Relaxed surfaces of Mo2ReSi (P42/mmc)

Miller indices refer to the conventional cell with roughly a = 4.9 Å, c = 4.9 Å. A slab's termination, or an adsorbate's site, needn't be the most stable one. Unless it was free, the lattice is the bulk crystal's, which may come from another functional.

A (110) slab with N added as an adsorbate (Mo12NRe6Si6), relaxed in RPBE with the first 17 atoms held:
25
Lattice="4.9587 0 0 0 6.9094 0 0 0 24.9441" pbc="T T F"
Si 2.479 1.711 6.251
Mo 0 1.265 6.915
Mo 2.479 5.856 7.017
Re 1.247 3.442 7.934
Re 3.712 3.442 7.934
Mo 0 6.053 8.386
Mo 2.479 0.719 8.626
Si 0 1.662 9.524
Si 2.479 5.181 9.546
Mo 0 4.372 10.328
Mo 2.479 2.586 10.392
Re 1.24 6.899 11.222
Re 3.719 6.899 11.222
Mo 0 2.586 12.052
Mo 2.479 4.372 12.116
Si 2.479 1.662 12.92
Si 0 5.181 12.898
Mo 4.922 0.732 13.772
Mo 2.489 6.044 14.028
Re 1.233 3.414 14.51
Re 3.716 3.483 14.544
Mo 0.158 5.983 15.515
Mo 2.317 1.13 15.631
Si 4.748 1.785 16.174
N 0.915 0.563 16.889

A (110) slab with N added as an adsorbate (Mo12NRe6Si6), relaxed in RPBE with the first 17 atoms held:
25
Lattice="4.9587 0 0 0 6.9094 0 0 0 24.9441" pbc="T T F"
Si 2.479 1.711 6.251
Mo 0 1.265 6.915
Mo 2.479 5.856 7.017
Re 1.247 3.442 7.934
Re 3.712 3.442 7.934
Mo 0 6.053 8.386
Mo 2.479 0.719 8.626
Si 0 1.662 9.524
Si 2.479 5.181 9.546
Mo 0 4.372 10.328
Mo 2.479 2.586 10.392
Re 1.24 6.899 11.222
Re 3.719 6.899 11.222
Mo 0 2.586 12.052
Mo 2.479 4.372 12.116
Si 2.479 1.662 12.92
Si 0 5.181 12.898
Mo 0 0.768 13.862
Mo 2.479 6.075 14.067
Re 1.268 3.413 14.48
Re 3.691 3.413 14.48
Mo 2.479 1.162 15.546
Mo 0 5.711 15.466
N 0 3.761 16.139
Si 0 1.85 16.294
